Relaxed structures: R-3m Ca2PI(10-11) on P-4m2 Ga2AsP(100) [zincblende (110)]

4 cells of Ca2PI(10-11) on 6 of Ga2AsP(100), with [01-1-1] along [010]; the film is strained by +3.4% and −1.7% in the plane and −0.3% along its normal. The learned potential PET-MAD placed the film on the substrate, for up to three pairs of terminations. DFT then relaxed up to 6 Å on each side of the interface, with the rest of the substrate held and the rest of the film rigid, and the same atoms of each slab alone.

The interface (36 As, 40 Ca, 72 Ga, 20 I and 56 P atoms), relaxed in r2SCAN+rVV10:
224
Lattice="-7.8245 0 0 -3.9122 -16.6834 0 0 0 56" pbc="T T F"
As -7.824 -16.513 7.337
As -3.912 -16.513 7.337
As -7.824 -10.952 7.337
As -3.912 -10.952 7.337
As -7.824 -5.391 7.337
As -3.912 -5.391 7.337
Ga -9.781 -12.136 8.073
Ga -5.869 -12.136 8.073
Ga -5.869 -6.575 8.073
Ga -1.956 -6.575 8.073
Ga -5.869 -1.014 8.073
Ga -1.956 -1.014 8.073
Ga -7.818 -15.249 9.459
Ga -3.906 -15.249 9.459
Ga -7.818 -9.688 9.459
Ga -3.906 -9.688 9.459
Ga -7.818 -4.126 9.459
Ga -3.906 -4.126 9.459
P -9.775 -13.9 9.606
P -5.863 -13.9 9.606
P -9.775 -8.339 9.606
P -5.863 -8.339 9.606
P -5.863 -2.777 9.606
P -1.951 -2.777 9.606
As -7.821 -16.645 11.499
As -3.908 -16.645 11.499
As -7.821 -11.084 11.499
As -3.908 -11.084 11.499
As -7.821 -5.523 11.499
As -3.908 -5.523 11.499
Ga -9.776 -12.533 11.557
Ga -5.864 -12.533 11.557
Ga -5.864 -6.972 11.557
Ga -1.952 -6.972 11.557
Ga -5.864 -1.411 11.557
Ga -1.952 -1.411 11.557
Ga -7.824 -15.244 13.484
Ga -3.912 -15.244 13.484
P -9.781 -13.903 13.484
P -5.868 -13.903 13.484
Ga -7.824 -9.683 13.484
Ga -3.912 -9.683 13.484
P -5.868 -8.342 13.484
P -1.956 -8.342 13.484
Ga -7.824 -4.122 13.484
Ga -3.912 -4.122 13.484
P -5.868 -2.781 13.484
P -1.956 -2.781 13.484
Ga -9.781 -12.561 15.44
Ga -5.868 -12.561 15.44
As -7.824 -11.122 15.44
As -3.912 -11.122 15.44
Ga -5.868 -7 15.44
Ga -1.956 -7 15.44
As -7.824 -5.561 15.44
As -3.912 -5.561 15.44
Ga -5.868 -1.439 15.44
Ga -1.956 -1.439 15.44
As -3.912 0 15.44
As 0 0 15.44
Ga -7.824 -15.244 17.396
Ga -3.912 -15.244 17.396
P -9.781 -13.903 17.396
P -5.868 -13.903 17.396
Ga -7.824 -9.683 17.396
Ga -3.912 -9.683 17.396
P -5.868 -8.342 17.396
P -1.956 -8.342 17.396
Ga -7.824 -4.122 17.396
Ga -3.912 -4.122 17.396
P -5.868 -2.781 17.396
P -1.956 -2.781 17.396
Ga -9.781 -12.561 19.352
Ga -5.868 -12.561 19.352
As -7.824 -11.122 19.352
As -3.912 -11.122 19.352
Ga -5.868 -7 19.352
Ga -1.956 -7 19.352
As -7.824 -5.561 19.352
As -3.912 -5.561 19.352
Ga -5.868 -1.439 19.352
Ga -1.956 -1.439 19.352
As -3.912 0 19.352
As 0 0 19.352
Ga -7.824 -15.244 21.309
Ga -3.912 -15.244 21.309
P -9.781 -13.903 21.309
P -5.868 -13.903 21.309
Ga -7.824 -9.683 21.309
Ga -3.912 -9.683 21.309
P -5.868 -8.342 21.309
P -1.956 -8.342 21.309
Ga -7.824 -4.122 21.309
Ga -3.912 -4.122 21.309
P -5.868 -2.781 21.309
P -1.956 -2.781 21.309
Ga -9.781 -12.561 23.265
Ga -5.868 -12.561 23.265
As -7.824 -11.122 23.265
As -3.912 -11.122 23.265
Ga -5.868 -7 23.265
Ga -1.956 -7 23.265
As -7.824 -5.561 23.265
As -3.912 -5.561 23.265
Ga -5.868 -1.439 23.265
Ga -1.956 -1.439 23.265
As -3.912 0 23.265
As 0 0 23.265
Ga -7.811 -15.229 25.197
Ga -3.921 -15.234 25.206
P -9.778 -13.886 25.212
Ga -3.917 -9.659 25.207
P -9.758 -8.364 25.184
P -5.893 -8.358 25.219
Ga -3.918 -4.091 25.167
P -5.877 -2.791 25.213
P -1.953 -2.802 25.177
P -5.869 -13.865 25.251
Ga -7.825 -9.76 25.338
Ga -7.826 -4.146 25.266
Ga -9.707 -12.494 27.136
Ga -5.913 -6.958 27.124
Ga -1.936 -6.987 27.085
As -3.92 -5.578 27.073
As -7.809 -0.17 27.087
As -3.904 -0.05 27.105
Ga -5.925 -12.507 27.243
As -3.926 -11.087 27.177
Ga -5.808 -1.538 27.232
Ga -1.983 -1.538 27.163
As -7.83 -5.527 27.288
As -7.815 -10.985 27.498
Ga -3.953 -15.05 28.571
Ga -3.954 -3.86 28.72
Ga -7.802 -15.089 28.85
Ga -4.108 -9.359 28.878
P -9.831 -13.881 29.07
P -2.085 -8.114 29.113
P -1.907 -2.869 29.118
P -5.837 -13.87 29.188
P -5.694 -7.752 29.318
P -5.818 -2.667 29.326
Ga -7.682 -4.123 29.371
Ga -7.74 -8.658 29.864
Ca -9.5 -11.18 30.364
I -4.731 -10.994 31.017
I -3.472 -0.016 30.969
Ca -1.845 -6.346 31.308
Ca -0.962 -1.695 31.471
Ca -3.704 -14.048 31.569
P -7.628 -4.479 31.836
P -8.298 -8.799 32.115
P -10.831 -16.639 32.338
P -9.283 -12.72 32.544
Ca -5.602 -2.381 32.783
Ca -6.37 -6.922 33.049
Ca -8.534 -15.202 33.353
Ca -7.223 -11.144 33.385
I -3.576 -5.523 33.798
I -5.549 -13.842 34.184
I -2.633 -1.569 34.248
I -4.533 -9.514 34.365
Ca -9.428 -8.413 34.846
Ca -8.446 -4.16 34.769
Ca -11.512 -16.646 35.013
Ca -10.449 -12.432 35.018
P -7.437 -6.606 35.739
P -6.431 -2.482 35.749
P -8.384 -10.759 35.946
P -9.418 -14.967 35.986
Ca -7.35 -13.252 36.877
Ca -6.372 -9.082 36.877
Ca -5.394 -4.911 36.877
Ca -4.416 -0.74 36.877
I -5.433 -16.065 37.728
I -4.455 -11.895 37.728
I -3.477 -7.724 37.728
I -2.499 -3.553 37.728
Ca -10.363 -14.703 38.569
Ca -9.384 -10.533 38.569
Ca -8.406 -6.362 38.569
Ca -7.428 -2.191 38.569
P -8.31 -13.022 39.55
P -7.332 -8.851 39.55
P -6.354 -4.68 39.55
P -5.376 -0.509 39.55
Ca -7.237 -15.509 40.531
Ca -6.259 -11.338 40.531
Ca -5.281 -7.167 40.531
Ca -4.303 -2.996 40.531
I -4.341 -14.151 41.382
I -3.363 -9.98 41.382
I -2.385 -5.81 41.382
I -1.407 -1.639 41.382
Ca -9.271 -12.789 42.222
Ca -8.293 -8.618 42.222
Ca -7.315 -4.447 42.222
Ca -6.337 -0.277 42.222
P -8.218 -15.268 43.216
P -7.207 -11.08 43.175
P -6.262 -6.926 43.216
P -5.251 -2.738 43.175
Ca -6.159 -13.567 44.115
Ca -4.203 -5.226 44.115
Ca -5.139 -9.383 44.167
Ca -3.183 -1.042 44.167
I -4.179 -16.432 45.044
I -3.199 -12.174 45.009
I -2.223 -8.09 45.044
I -1.243 -3.832 45.009
Ca -8.077 -10.825 45.84
Ca -6.121 -2.483 45.84
Ca -9.179 -15.062 45.992
Ca -7.223 -6.72 45.992
P -7.14 -13.311 46.752
P -5.184 -4.97 46.752
P -5.973 -9.208 46.886
P -4.017 -0.867 46.886
Ca -6.03 -15.646 47.595
Ca -5.088 -11.771 47.586
Ca -4.074 -7.304 47.595
Ca -3.132 -3.429 47.586
I -3.386 -14.286 48.685
I -1.43 -5.944 48.685

The strained slab of R-3m Ca2PI(10-11) alone (40 Ca, 20 I and 20 P atoms), relaxed in r2SCAN+rVV10:
80
Lattice="-7.8245 0 0 -3.9122 -16.6834 0 0 0 32" pbc="T T F"
I -6.388 -15.929 6.868
I -4.432 -7.587 6.868
Ca -3.746 -14.571 7.953
Ca -2.732 -10.102 7.965
Ca -1.79 -6.229 7.953
Ca -0.776 -1.76 7.965
P -9.67 -12.665 8.659
P -7.714 -4.324 8.659
P -8.501 -8.562 8.794
P -6.545 -0.22 8.794
Ca -8.416 -15.153 9.552
Ca -6.46 -6.811 9.552
Ca -7.562 -11.047 9.707
Ca -5.606 -2.705 9.707
I -5.593 -13.789 10.51
I -4.615 -9.706 10.548
I -3.636 -5.447 10.51
I -2.659 -1.364 10.548
Ca -11.435 -16.652 11.433
Ca -10.5 -12.493 11.38
Ca -9.479 -8.31 11.433
Ca -8.544 -4.152 11.38
P -9.378 -14.95 12.332
P -7.422 -6.608 12.332
P -8.433 -10.797 12.373
P -6.477 -2.455 12.373
Ca -7.348 -13.259 13.324
Ca -6.37 -9.088 13.324
Ca -5.392 -4.917 13.324
Ca -4.414 -0.746 13.324
I -5.431 -16.072 14.175
I -4.452 -11.901 14.175
I -3.474 -7.73 14.175
I -2.496 -3.559 14.175
Ca -10.36 -14.71 15.015
Ca -9.382 -10.539 15.015
Ca -8.404 -6.368 15.015
Ca -7.426 -2.197 15.015
P -8.308 -13.028 15.996
P -7.33 -8.857 15.996
P -6.352 -4.686 15.996
P -5.374 -0.516 15.996
Ca -7.234 -15.515 16.977
Ca -6.256 -11.345 16.977
Ca -5.278 -7.174 16.977
Ca -4.3 -3.003 16.977
I -4.339 -14.158 17.828
I -3.361 -9.987 17.828
I -2.383 -5.816 17.828
I -1.405 -1.645 17.828
Ca -9.269 -12.796 18.669
Ca -8.291 -8.625 18.669
Ca -7.313 -4.454 18.669
Ca -6.335 -0.283 18.669
P -7.205 -11.086 19.621
P -5.249 -2.744 19.621
P -8.216 -15.275 19.662
P -6.26 -6.933 19.662
Ca -6.157 -13.574 20.562
Ca -5.137 -9.39 20.613
Ca -4.2 -5.232 20.562
Ca -3.181 -1.048 20.613
I -4.177 -16.439 21.491
I -3.197 -12.18 21.456
I -2.22 -8.097 21.491
I -1.241 -3.839 21.456
Ca -8.075 -10.831 22.287
Ca -6.118 -2.49 22.287
Ca -9.177 -15.068 22.439
Ca -7.221 -6.727 22.439
P -7.138 -13.318 23.199
P -5.182 -4.976 23.199
P -5.971 -9.215 23.333
P -4.014 -0.873 23.333
Ca -6.028 -15.652 24.042
Ca -5.086 -11.778 24.032
Ca -4.072 -7.311 24.042
Ca -3.13 -3.436 24.032
I -3.384 -14.292 25.132
I -1.427 -5.95 25.132

The interface (36 As, 40 Ca, 72 Ga, 20 I and 56 P atoms), relaxed in r2SCAN+rVV10:
224
Lattice="-7.8245 0 0 -3.9122 -16.6834 0 0 0 56" pbc="T T F"
P -9.78 -13.736 7.087
P -5.868 -13.736 7.087
P -5.868 -8.175 7.087
P -1.956 -8.175 7.087
P -5.868 -2.614 7.087
P -1.956 -2.614 7.087
Ga -7.826 -14.876 7.628
Ga -3.914 -14.876 7.628
Ga -7.826 -9.314 7.628
Ga -3.914 -9.314 7.628
Ga -7.826 -3.753 7.628
Ga -3.914 -3.753 7.628
Ga -9.775 -12.567 9.154
Ga -5.863 -12.567 9.154
As -7.82 -11.131 9.198
As -3.907 -11.131 9.198
Ga -5.863 -7.006 9.154
Ga -1.951 -7.006 9.154
As -7.82 -5.57 9.198
As -3.907 -5.57 9.198
Ga -5.863 -1.445 9.154
Ga -1.951 -1.445 9.154
As -7.82 -0.009 9.198
As -3.908 -0.009 9.198
Ga -7.823 -15.24 11.169
Ga -3.91 -15.24 11.169
P -9.779 -13.887 11.155
P -5.867 -13.887 11.155
Ga -7.823 -9.679 11.169
Ga -3.91 -9.679 11.169
P -5.867 -8.326 11.155
P -1.955 -8.326 11.155
Ga -7.823 -4.118 11.169
Ga -3.91 -4.118 11.169
P -5.867 -2.765 11.155
P -1.955 -2.765 11.155
Ga -9.781 -12.561 13.116
Ga -5.868 -12.561 13.116
As -7.824 -11.122 13.116
As -3.912 -11.122 13.116
Ga -5.868 -7 13.116
Ga -1.956 -7 13.116
As -7.824 -5.561 13.116
As -3.912 -5.561 13.116
Ga -5.868 -1.439 13.116
Ga -1.956 -1.439 13.116
As -3.912 0 13.116
As 0 0 13.116
Ga -7.824 -15.244 15.072
Ga -3.912 -15.244 15.072
P -9.781 -13.903 15.072
P -5.868 -13.903 15.072
Ga -7.824 -9.683 15.072
Ga -3.912 -9.683 15.072
P -5.868 -8.342 15.072
P -1.956 -8.342 15.072
Ga -7.824 -4.122 15.072
Ga -3.912 -4.122 15.072
P -5.868 -2.781 15.072
P -1.956 -2.781 15.072
Ga -9.781 -12.561 17.028
Ga -5.868 -12.561 17.028
As -7.824 -11.122 17.028
As -3.912 -11.122 17.028
Ga -5.868 -7 17.028
Ga -1.956 -7 17.028
As -7.824 -5.561 17.028
As -3.912 -5.561 17.028
Ga -5.868 -1.439 17.028
Ga -1.956 -1.439 17.028
As -3.912 0 17.028
As 0 0 17.028
Ga -7.824 -15.244 18.984
Ga -3.912 -15.244 18.984
P -9.781 -13.903 18.984
P -5.868 -13.903 18.984
Ga -7.824 -9.683 18.984
Ga -3.912 -9.683 18.984
P -5.868 -8.342 18.984
P -1.956 -8.342 18.984
Ga -7.824 -4.122 18.984
Ga -3.912 -4.122 18.984
P -5.868 -2.781 18.984
P -1.956 -2.781 18.984
Ga -9.781 -12.561 20.941
Ga -5.868 -12.561 20.941
As -7.824 -11.122 20.941
As -3.912 -11.122 20.941
Ga -5.868 -7 20.941
Ga -1.956 -7 20.941
As -7.824 -5.561 20.941
As -3.912 -5.561 20.941
Ga -5.868 -1.439 20.941
Ga -1.956 -1.439 20.941
As -3.912 0 20.941
As 0 0 20.941
Ga -7.824 -15.244 22.897
Ga -3.912 -15.244 22.897
P -9.781 -13.903 22.897
P -5.868 -13.903 22.897
Ga -7.824 -9.683 22.897
Ga -3.912 -9.683 22.897
P -5.868 -8.342 22.897
P -1.956 -8.342 22.897
Ga -7.824 -4.122 22.897
Ga -3.912 -4.122 22.897
P -5.868 -2.781 22.897
P -1.956 -2.781 22.897
Ga -9.797 -12.549 24.846
Ga -5.855 -12.545 24.838
Ga -5.879 -6.99 24.828
Ga -1.951 -7.007 24.842
Ga -5.862 -1.408 24.8
Ga -1.949 -1.406 24.814
As -11.728 -16.65 24.896
As -7.823 -16.64 24.887
As -7.828 -11.103 24.908
As -3.911 -11.078 24.89
As -7.832 -5.556 24.865
As -3.909 -5.571 24.857
P -5.848 -2.842 26.687
P -1.947 -2.835 26.713
P -9.82 -13.866 26.832
P -5.846 -13.941 26.794
P -5.879 -8.329 26.804
P -1.956 -8.294 26.829
Ga -7.859 -15.202 26.892
Ga -7.85 -9.679 26.927
Ga -3.906 -9.667 26.916
Ga -7.803 -4.153 26.866
Ga -3.889 -4.173 26.858
Ga -3.892 -15.303 26.969
Ga -5.891 -1.131 28.215
Ga -5.819 -12.193 28.315
Ga -5.818 -6.568 28.339
Ga -1.958 -1.177 28.31
Ga -9.894 -12.238 28.552
Ga -1.938 -6.735 28.614
As -7.834 -16.621 28.887
As -7.802 -11.033 29.016
As -3.993 -10.848 29.043
As -7.783 -5.344 29.008
As -3.89 -5.331 28.999
As -0.013 -0.013 29.068
I -10.369 -13.863 30.802
I -9.585 -8.262 30.822
Ca -6.502 -8.845 31.218
Ca -5.766 -4.433 31.369
Ca -8.734 -16.644 31.692
Ca -7.661 -12.661 31.761
P -5.01 -6.821 32.443
P -3.968 -2.555 32.382
P -6.68 -15.095 32.576
P -5.687 -10.994 32.61
Ca -2.91 -5.085 33.397
Ca -4.634 -13.426 33.514
Ca -3.738 -9.176 33.499
Ca -1.868 -0.923 33.462
I -7.81 -3.68 34.012
I -10.664 -16.238 34.269
I -9.619 -11.976 34.329
I -8.739 -7.837 34.483
Ca -5.86 -6.552 35.14
Ca -4.859 -2.365 35.111
Ca -7.712 -14.855 35.193
Ca -6.747 -10.676 35.191
P -3.785 -4.815 36.092
P -2.784 -0.676 36.131
P -5.678 -13.168 36.166
P -4.725 -8.976 36.155
Ca -4.638 -15.633 37.107
Ca -3.659 -11.462 37.107
Ca -2.681 -7.291 37.107
Ca -1.703 -3.12 37.107
I -9.567 -14.275 37.958
I -8.589 -10.104 37.958
I -7.611 -5.933 37.958
I -6.632 -1.762 37.958
Ca -6.672 -12.913 38.798
Ca -5.694 -8.742 38.798
Ca -4.716 -4.571 38.798
Ca -3.738 -0.4 38.798
P -5.598 -15.402 39.779
P -4.62 -11.231 39.779
P -3.641 -7.06 39.779
P -2.663 -2.89 39.779
Ca -3.546 -13.719 40.76
Ca -2.568 -9.548 40.76
Ca -1.59 -5.377 40.76
Ca -0.612 -1.206 40.76
I -9.453 -16.532 41.611
I -8.475 -12.361 41.611
I -7.497 -8.19 41.611
I -6.519 -4.019 41.611
Ca -6.558 -15.169 42.452
Ca -5.58 -10.999 42.452
Ca -4.602 -6.828 42.452
Ca -3.624 -2.657 42.452
P -4.527 -13.478 43.445
P -3.517 -9.289 43.404
P -2.571 -5.136 43.445
P -1.56 -0.948 43.404
Ca -10.293 -11.777 44.345
Ca -8.337 -3.435 44.345
Ca -11.229 -15.935 44.396
Ca -9.273 -7.593 44.396
I -7.333 -10.384 45.239
I -5.377 -2.042 45.239
I -8.313 -14.642 45.274
I -6.357 -6.3 45.274
Ca -4.386 -9.035 46.07
Ca -2.43 -0.693 46.07
Ca -5.489 -13.271 46.222
Ca -3.533 -4.93 46.222
P -3.449 -11.521 46.982
P -1.493 -3.179 46.982
P -4.238 -15.76 47.116
P -2.282 -7.418 47.116
Ca -10.164 -13.856 47.825
Ca -9.222 -9.981 47.815
Ca -8.208 -5.514 47.825
Ca -7.266 -1.639 47.815
I -7.52 -12.495 48.915
I -5.564 -4.154 48.915
